Relaxed structures: PbBi2Te4 on PtS2

In the stack, the two sheets are strained by up to about 3% to share a cell.

The stack (Bi8Pb4Pt7S14Te16), relaxed in r2SCAN+rVV10:
49
Lattice="9.0967 0 0 4.5484 7.878 0 0 0 31.3077" pbc="T T F"
S 9.755 1.886 6.943
S 5.859 6.364 6.948
S 11.683 7.5 6.94
S 3.897 0.747 6.959
S 6.499 3.008 6.954
S 3.248 4.125 6.961
S 9.095 5.256 6.95
Pt 5.848 1.127 8.247
Pt 8.451 3.379 8.246
Pt 11.043 5.629 8.25
Pt 4.549 7.876 8.222
Pt 2.599 2.25 8.258
Pt 5.199 4.502 8.258
Pt 7.798 6.751 8.256
S 1.935 0.366 9.537
S 7.811 1.497 9.522
S 3.892 6.015 9.533
S 4.551 2.625 9.558
S 10.399 3.749 9.552
S 7.15 4.872 9.556
S 9.75 7.137 9.55
Te 9.403 5.419 13.04
Te 2.59 1.5 13.051
Te 7.109 1.481 13.075
Te 4.879 5.409 13.056
Bi 0.314 0.168 14.688
Bi 4.857 0.168 14.689
Bi 2.582 4.106 14.681
Bi 7.132 4.114 14.691
Te 4.856 2.796 16.699
Te 9.416 2.791 16.697
Te 7.123 6.734 16.699
Te 11.681 6.741 16.696
Pb 2.583 1.485 18.641
Pb 7.132 1.481 18.641
Pb 4.86 5.422 18.641
Pb 9.408 5.422 18.646
Te 0.309 0.17 20.585
Te 4.859 0.168 20.583
Te 2.582 4.109 20.583
Te 7.133 4.11 20.583
Bi 4.858 2.796 22.599
Bi 9.406 2.796 22.597
Bi 7.131 6.734 22.597
Bi 11.679 6.735 22.597
Te 2.584 1.483 24.224
Te 7.131 1.483 24.224
Te 4.858 5.421 24.224
Te 9.406 5.422 24.224
